Relaxed structures from a DFT study of CH4 adsorbed on a free sheet of graphene

They can include metastable forms and reference structures, such as a clean host or a free molecule. Learned potentials proposed many of the starting structures, and made any amorphous part.

A slab (C51H4), relaxed in r2SCAN+rVV10 with the first atom held:
55
Lattice="12.2736 0 0 -6.1368 10.6293 0 0 0 17" pbc="T T F"
C 0 0 5.001
C 2.455 0 5.007
C 4.909 0 5.009
C 7.364 0 5.007
C 9.819 0 5.001
C 0 1.417 4.992
C 2.455 1.417 5.005
C 4.91 1.417 5.01
C 7.364 1.417 5.006
C 9.819 1.417 4.993
C -1.227 2.126 4.985
C 1.227 2.125 4.999
C 3.682 2.126 5.008
C 6.137 2.126 5.009
C 8.592 2.125 5
C -1.227 3.542 4.99
C 1.227 3.543 5.001
C 3.682 3.543 5.009
C 6.137 3.543 5.01
C 8.592 3.543 5.003
C -2.454 4.251 4.999
C 0 4.251 4.998
C 2.455 4.251 5.007
C 4.909 4.251 5.011
C 7.364 4.251 5.008
C -2.455 5.668 5.005
C 0 5.668 5.005
C 2.455 5.669 5.009
C 4.91 5.669 5.011
C 7.364 5.669 5.01
C -3.682 6.377 5.009
C -1.227 6.377 5.006
C 1.227 6.377 5.008
C 3.682 6.377 5.011
C 6.137 6.377 5.011
C -3.682 7.794 5.01
C -1.227 7.794 5.009
C 1.227 7.794 5.01
C 3.682 7.794 5.01
C 6.137 7.794 5.01
C -4.909 8.503 5.01
C -2.455 8.503 5.01
C 0 8.503 5.01
C 2.455 8.503 5.009
C 4.909 8.503 5.009
C -4.909 9.92 5.007
C -2.455 9.92 5.009
C 0 9.92 5.009
C 2.455 9.92 5.006
C 4.91 9.92 5.004
H -0.349 2.781 7.933
H 11.207 1.157 7.985
H 10.158 2.591 7.968
C -1.171 2.185 8.327
H -1.152 2.212 9.415

A slab (C51H4), relaxed in r2SCAN+rVV10 with the first atom held:
55
Lattice="12.2736 0 0 -6.1368 10.6293 0 0 0 17" pbc="T T F"
C 0 0 5.001
C 2.454 0 5.005
C 4.909 0 5.021
C 7.364 0 5.025
C 9.819 0 5.018
C 0 1.417 5.011
C 2.454 1.417 5.013
C 4.909 1.417 5.022
C 7.364 1.417 5.025
C 9.819 1.417 5.02
C -1.228 2.126 5.018
C 1.227 2.126 5.015
C 3.682 2.126 5.021
C 6.136 2.126 5.025
C 8.591 2.126 5.024
C -1.228 3.543 5.023
C 1.227 3.543 5.023
C 3.682 3.543 5.024
C 6.136 3.543 5.025
C 8.591 3.543 5.025
C -2.455 4.252 5.025
C 0 4.252 5.024
C 2.454 4.252 5.025
C 4.909 4.252 5.026
C 7.364 4.252 5.025
C -2.455 5.669 5.024
C 0 5.669 5.026
C 2.454 5.669 5.026
C 4.909 5.669 5.024
C 7.364 5.669 5.022
C -3.683 6.378 5.021
C -1.228 6.378 5.025
C 1.227 6.378 5.027
C 3.682 6.378 5.025
C 6.136 6.378 5.021
C -3.683 7.795 5.014
C -1.228 7.795 5.023
C 1.227 7.795 5.026
C 3.682 7.795 5.022
C 6.137 7.795 5.014
C -4.91 8.504 5.006
C -2.455 8.504 5.017
C 0 8.504 5.025
C 2.454 8.504 5.024
C 4.909 8.504 5.015
C -4.91 9.921 4.997
C -2.455 9.921 5.014
C 0 9.921 5.024
C 2.455 9.921 5.023
C 4.909 9.921 5.011
H 1.05 0.44 7.947
H -4.2 9.532 8.03
H 6.298 9.531 7.955
C -5.103 10.055 8.342
H -5.148 10.086 9.428

A slab (C51H4), relaxed in r2SCAN+rVV10 with the first atom held:
55
Lattice="12.2736 0 0 -6.1368 10.6293 0 0 0 17" pbc="T T F"
C 0 0 5.001
C 2.455 0 5.01
C 4.909 0 5.013
C 7.364 0 5.009
C 9.819 0 5
C 0 1.417 4.995
C 2.455 1.417 5.01
C 4.91 1.417 5.013
C 7.364 1.417 5.006
C 9.819 1.417 4.99
C -1.227 2.126 4.987
C 1.227 2.126 5.004
C 3.682 2.126 5.013
C 6.137 2.126 5.011
C 8.592 2.126 4.999
C -1.227 3.542 4.993
C 1.227 3.543 5.007
C 3.682 3.543 5.014
C 6.137 3.543 5.012
C 8.592 3.543 5.003
C -2.455 4.251 5
C 0 4.251 5.003
C 2.455 4.252 5.012
C 4.909 4.252 5.014
C 7.364 4.251 5.01
C -2.455 5.669 5.008
C 0 5.669 5.01
C 2.455 5.669 5.014
C 4.91 5.669 5.014
C 7.364 5.669 5.012
C -3.682 6.377 5.012
C -1.227 6.377 5.01
C 1.227 6.377 5.013
C 3.682 6.377 5.014
C 6.137 6.377 5.014
C -3.682 7.795 5.013
C -1.227 7.795 5.013
C 1.227 7.795 5.014
C 3.682 7.795 5.013
C 6.137 7.795 5.012
C -4.909 8.503 5.011
C -2.455 8.503 5.013
C 0 8.503 5.013
C 2.455 8.503 5.012
C 4.909 8.503 5.01
C -4.909 9.921 5.008
C -2.455 9.92 5.013
C 0 9.92 5.012
C 2.455 9.921 5.007
C 4.91 9.921 5.004
H 9.959 1.739 7.935
H -1.32 3.208 8.006
H -0.552 1.61 8.119
C 10.841 2.193 8.383
H 10.729 2.217 9.465
